Relaxed structures from a DFT study of the aqueous equilibrium [Cr(H2O)6]³⁺ + C2H6O7P2²⁻ ⇌ [Cr(C2H6O7P2)(H2O)4]⁺ + 2 H2O; ligand, in any protonation state: 1-hydroxyethane-1,1-diphosphonate

They can include metastable forms and fragments. Learned potentials proposed many of the starting structures.

A dissolved species (2 C, 1 Cr, 14 H, 11 O and 2 P atoms, charge +1, quartet), relaxed in B3LYP-D4 in a continuum of water:
30
pbc="F F F"
Cr -1.304 0.486 0.889
O 0.034 -0.889 1.064
P 1.425 -1.012 0.423
O 2.516 -0.186 1.01
O 1.834 -2.547 0.484
C 1.23 -0.547 -1.353
C 2.475 -0.894 -2.166
O 0.073 -1.244 -1.851
P 0.87 1.275 -1.381
O -0.337 1.466 -0.441
O 2.148 1.95 -0.701
O 0.686 1.812 -2.752
H 2.651 -1.978 -2.138
H 2.331 -0.585 -3.213
H 3.361 -0.38 -1.771
O -2.206 -0.562 -0.577
O -2.388 -0.517 2.283
O -2.83 1.841 0.782
O -0.476 1.642 2.329
H 1.127 -3.18 0.265
H 0.053 -1.177 -2.821
H 2.462 1.428 0.08
H -1.496 -0.923 -1.175
H -2.73 -1.323 -0.272
H -2.988 -0.011 2.857
H -1.904 -1.139 2.854
H -3.697 1.504 0.496
H -2.991 2.381 1.575
H -0.258 1.195 3.166
H 0.33 2.114 2.053

A dissolved species (2 C, 1 Cr, 16 H, 12 O and 2 P atoms, charge +1, quartet), relaxed in B3LYP-D4 in a continuum of water:
33
pbc="F F F"
Cr 1.278 0.284 -1.327
O 0.165 0.766 0.146
P -1.357 0.945 0.301
O -2.097 0.838 -0.996
O -1.612 2.348 1.019
C -1.918 -0.255 1.584
C -1.589 0.239 2.994
O -3.343 -0.368 1.491
P -1.184 -1.954 1.325
O -1.801 -2.885 2.312
O 0.409 -1.792 1.637
O -1.266 -2.299 -0.142
H -1.869 -0.53 3.728
H -2.153 1.155 3.212
H -0.516 0.45 3.098
O 0.057 1.257 -2.615
O 2.325 1.99 -0.991
O 0.279 -1.337 -1.858
O 2.342 -0.779 0.004
O 2.597 -0.173 -2.803
H -1.649 3.111 0.414
H -3.598 -0.636 0.592
H 0.634 -1.807 2.583
H 0.238 2.207 -2.725
H -0.868 1.187 -2.248
H 3.276 1.986 -1.194
H 2.228 2.381 -0.105
H 0.844 -2.053 -2.194
H -0.354 -1.755 -1.15
H 1.71 -1.207 0.644
H 2.902 -1.489 -0.355
H 2.357 0.103 -3.705
H 3.531 0.073 -2.677

A dissolved species (2 C, 1 Cr, 14 H, 11 O and 2 P atoms, charge +1, quartet), relaxed in B3LYP-D4 in a continuum of water:
30
pbc="F F F"
Cr -1.284 0.552 0.901
O 0.015 -0.858 1.064
P 1.41 -1.001 0.435
O 2.515 -0.221 1.064
O 1.777 -2.549 0.465
C 1.243 -0.494 -1.339
C 2.488 -0.847 -2.151
O 0.065 -1.083 -1.914
P 0.934 1.334 -1.329
O -0.282 1.534 -0.403
O 2.224 1.933 -0.609
O 0.793 1.922 -2.683
H 3.391 -0.416 -1.699
H 2.606 -1.941 -2.191
H 2.386 -0.464 -3.177
O -2.197 -0.44 -0.596
O -2.384 -0.4 2.318
O -2.75 1.975 0.813
O -0.433 1.647 2.379
H 1.048 -3.159 0.252
H 0.238 -2.016 -2.126
H 2.508 1.378 0.163
H -1.494 -0.815 -1.193
H -2.76 -1.184 -0.319
H -2.186 -1.341 2.465
H -3.353 -0.32 2.268
H -3.439 1.846 0.138
H -3.211 2.197 1.64
H -0.291 1.181 3.221
H 0.422 2.05 2.143

A dissolved species with 12 outer waters (2 C, 1 Cr, 38 H, 23 O and 2 P atoms, charge +1, quartet), relaxed in B3LYP-D4 in a continuum of water:
66
pbc="F F F"
Cr -0.391 0.033 0.867
O 1.186 -1.132 0.689
P 2.513 -1.005 -0.08
O 3.623 -0.314 0.64
O 2.98 -2.465 -0.461
C 2.125 -0.147 -1.68
C 3.358 -0.087 -2.582
O 1.07 -0.918 -2.291
P 1.445 1.548 -1.342
O 0.433 1.411 -0.209
O 2.629 2.463 -0.829
O 0.882 2.137 -2.605
H 3.691 -1.106 -2.823
H 3.116 0.435 -3.519
H 4.18 0.448 -2.088
O -1.168 -0.799 -0.779
O -1.307 -1.331 2.038
O -2.054 1.157 0.964
O 0.391 0.967 2.469
H 2.289 -3.03 -0.934
H 0.845 -0.557 -3.192
H 2.771 2.412 0.163
H -0.46 -1.018 -1.432
H -1.795 -1.572 -0.674
H -1.729 -0.955 2.858
H -0.686 -2.029 2.367
H -2.89 0.694 0.668
H -2.257 1.594 1.846
H 0.517 0.405 3.282
H 1.273 1.382 2.271
O 0.342 0.311 -4.577
H 0.407 1.119 -4.018
H -0.605 0.193 -4.746
O -3.099 -2.569 -0.462
H -3.674 -1.813 -0.195
H -2.988 -3.101 0.341
O 1.151 -3.69 -1.887
H 0.371 -3.969 -1.383
H 0.918 -2.809 -2.25
O 0.62 -0.654 4.596
H 0.823 -1.512 4.155
H 1.301 -0.516 5.271
O -3.86 0.819 -2.516
H -3.1 1.432 -2.345
H -3.495 0.108 -3.065
O -4.211 -0.098 -0.003
H -5.087 0.138 0.338
H -4.179 0.233 -0.943
O 0.819 -2.773 2.869
H 1.03 -3.719 2.875
H 1.229 -2.392 2.064
O -1.892 2.553 -1.767
H -1.78 2.239 -0.85
H -1.002 2.45 -2.161
O -2.078 -0.295 4.391
H -2.663 -0.771 5
H -1.16 -0.419 4.728
O -2.654 2.162 3.329
H -2.024 2.831 3.639
H -2.452 1.35 3.853
O 2.536 3.358 -4.476
H 2.413 2.84 -5.285
H 1.96 2.917 -3.812
O 2.828 1.948 1.774
H 3.254 1.084 1.524
H 3.425 2.393 2.394
